Relaxed structures: Fm-3m Ag(100) on Cmce LaOS(110)

10 cells of Ag(100) on 2 of LaOS(110), with [011] along [001]; the film is strained by +2.6% and +0.2% in the plane and −1.9% along its normal. The learned potential PET-MAD placed the film on the substrate, for up to three pairs of terminations. DFT then relaxed up to 6 Å on each side of the interface, with the rest of the substrate held and the rest of the film rigid, and the same atoms of each slab alone.

The interface (Ag60La28O28S28), relaxed in r2SCAN+rVV10:
144
Lattice="5.9226 0 0 0 14.46 0 0 0 44.8" pbc="T T F"
S 3.828 0.259 7.286
S 3.828 7.489 7.286
La 0.01 5.305 7.623
La 0.01 12.535 7.623
O 1.356 3.751 8.348
O 4.545 3.823 8.28
O 1.356 10.981 8.348
O 4.545 11.053 8.28
S 2.324 7.078 8.713
S 2.324 14.308 8.713
La 5.885 2.023 9.05
La 5.885 9.253 9.05
La 2.954 4.139 9.961
La 2.954 11.369 9.961
S 5.21 6.43 10.214
S 5.21 13.66 10.214
O 4.437 2.459 10.838
O 4.437 9.689 10.838
O 1.469 2.421 10.908
O 1.469 9.651 10.908
S 0.779 5.774 11.552
S 0.779 13.004 11.552
La 2.952 0.782 11.736
La 2.952 8.011 11.736
La 0 2.924 12.693
La 0 10.154 12.693
S 3.702 5.163 12.888
S 3.702 12.393 12.888
O 4.442 1.258 13.533
O 4.442 8.488 13.533
O 1.481 1.231 13.592
O 1.481 8.461 13.592
S 2.221 4.556 14.237
S 2.221 11.787 14.237
La 0 6.795 14.433
La 0 14.025 14.433
La 2.961 1.709 15.396
La 2.961 8.939 15.396
S 5.182 3.948 15.592
S 5.182 11.178 15.592
O 4.442 0.043 16.237
O 4.442 7.273 16.237
O 1.481 0.016 16.296
O 1.481 7.246 16.296
S 0.741 3.342 16.941
S 0.741 10.572 16.941
La 2.961 5.58 17.136
La 2.961 12.81 17.136
La 0 0.494 18.1
La 0 7.724 18.1
S 3.702 2.733 18.295
S 3.702 9.963 18.295
O 4.442 6.058 18.94
O 4.442 13.288 18.94
O 1.481 6.032 18.999
O 1.481 13.261 18.999
S 2.221 2.127 19.644
S 2.221 9.357 19.644
La 0 4.365 19.839
La 0 11.595 19.839
La 2.96 6.505 20.792
La 2.97 13.726 20.799
S 5.165 8.725 21.026
S 5.154 1.495 21.055
O 4.42 4.853 21.608
O 4.482 12.11 21.644
O 1.449 4.846 21.679
O 1.499 12.044 21.696
S 0.763 0.828 22.322
S 0.777 8.096 22.306
La 2.888 3.168 22.572
La 3.002 10.391 22.585
La 5.872 5.273 23.469
La 0.067 12.472 23.514
S 3.583 0.138 23.872
S 3.607 7.427 23.857
O 1.284 3.502 24.218
O 4.439 3.608 24.212
O 4.638 10.74 24.174
O 1.468 10.752 24.305
La 5.779 2.021 24.901
La 0.075 9.203 24.945
S 2.113 6.759 25.208
S 2.11 14.42 25.394
Ag 2.406 4.535 27.383
Ag 2.444 1.638 27.503
Ag 2.501 13.115 27.527
Ag 5.375 4.507 27.561
Ag 2.468 7.483 27.557
Ag 2.432 10.318 27.567
Ag 5.433 13.207 27.605
Ag 5.385 7.393 27.661
Ag 5.372 1.607 27.843
Ag 5.361 10.351 27.763
Ag 1.009 3.116 29.522
Ag 3.837 3.118 29.53
Ag 3.874 5.946 29.536
Ag 0.982 5.95 29.524
Ag 1.014 0.161 29.584
Ag 3.868 0.156 29.602
Ag 0.979 8.848 29.567
Ag 3.88 8.843 29.584
Ag 0.995 11.776 29.578
Ag 3.884 11.784 29.599
Ag 5.396 1.65 31.525
Ag 5.392 4.519 31.532
Ag 5.396 7.4 31.549
Ag 5.397 10.303 31.54
Ag 2.431 1.646 31.566
Ag 2.427 4.532 31.576
Ag 2.428 7.402 31.558
Ag 2.432 10.299 31.583
Ag 2.431 13.198 31.597
Ag 5.403 13.204 31.576
Ag 0.952 0.185 33.565
Ag 3.913 0.185 33.565
Ag 0.952 3.077 33.565
Ag 3.913 3.077 33.565
Ag 0.952 5.969 33.565
Ag 3.913 5.969 33.565
Ag 0.952 8.861 33.565
Ag 3.913 8.861 33.565
Ag 0.952 11.753 33.565
Ag 3.913 11.753 33.565
Ag 2.43 1.629 35.576
Ag 5.391 1.629 35.576
Ag 2.43 4.521 35.576
Ag 5.391 4.521 35.576
Ag 2.43 7.412 35.576
Ag 5.391 7.412 35.576
Ag 2.43 10.305 35.576
Ag 5.391 10.305 35.576
Ag 2.43 13.197 35.576
Ag 5.391 13.197 35.576
Ag 0.948 0.184 37.541
Ag 3.91 0.184 37.541
Ag 0.948 3.076 37.541
Ag 3.91 3.076 37.541
Ag 0.948 5.968 37.541
Ag 3.91 5.968 37.541
Ag 0.948 8.861 37.541
Ag 3.91 8.861 37.541
Ag 0.948 11.753 37.541
Ag 3.91 11.753 37.541

The strained slab of Fm-3m Ag(100) alone (Ag60), relaxed in r2SCAN+rVV10:
60
Lattice="5.9226 0 0 0 14.46 0 0 0 23.04" pbc="T T F"
Ag 2.432 1.632 6.544
Ag 5.393 1.632 6.544
Ag 2.432 4.524 6.544
Ag 5.393 4.524 6.544
Ag 2.432 7.416 6.544
Ag 5.393 7.416 6.544
Ag 2.432 10.308 6.544
Ag 5.393 10.308 6.544
Ag 2.432 13.2 6.544
Ag 5.393 13.2 6.544
Ag 0.953 0.184 8.509
Ag 3.914 0.184 8.509
Ag 0.953 3.076 8.509
Ag 3.914 3.076 8.509
Ag 0.953 5.968 8.509
Ag 3.914 5.968 8.509
Ag 0.953 8.86 8.509
Ag 3.914 8.86 8.509
Ag 0.953 11.752 8.509
Ag 3.914 11.752 8.509
Ag 2.434 1.63 10.52
Ag 5.395 1.63 10.52
Ag 2.434 4.522 10.52
Ag 5.395 4.522 10.52
Ag 2.434 7.414 10.52
Ag 5.395 7.414 10.52
Ag 2.434 10.306 10.52
Ag 5.395 10.306 10.52
Ag 2.434 13.198 10.52
Ag 5.395 13.198 10.52
Ag 0.955 0.185 12.521
Ag 3.916 0.185 12.521
Ag 0.955 3.077 12.521
Ag 3.916 3.077 12.521
Ag 0.955 5.969 12.521
Ag 3.916 5.969 12.521
Ag 0.955 8.861 12.521
Ag 3.916 8.861 12.521
Ag 0.955 11.753 12.521
Ag 3.916 11.753 12.521
Ag 2.433 1.628 14.531
Ag 5.394 1.628 14.531
Ag 2.433 4.52 14.531
Ag 5.394 4.52 14.531
Ag 2.433 7.412 14.531
Ag 5.394 7.412 14.531
Ag 2.433 10.304 14.531
Ag 5.394 10.304 14.531
Ag 2.433 13.196 14.531
Ag 5.394 13.196 14.531
Ag 0.951 0.184 16.496
Ag 3.913 0.184 16.496
Ag 0.951 3.076 16.496
Ag 3.913 3.076 16.496
Ag 0.951 5.968 16.496
Ag 3.913 5.968 16.496
Ag 0.951 8.86 16.496
Ag 3.913 8.86 16.496
Ag 0.951 11.752 16.496
Ag 3.913 11.752 16.496
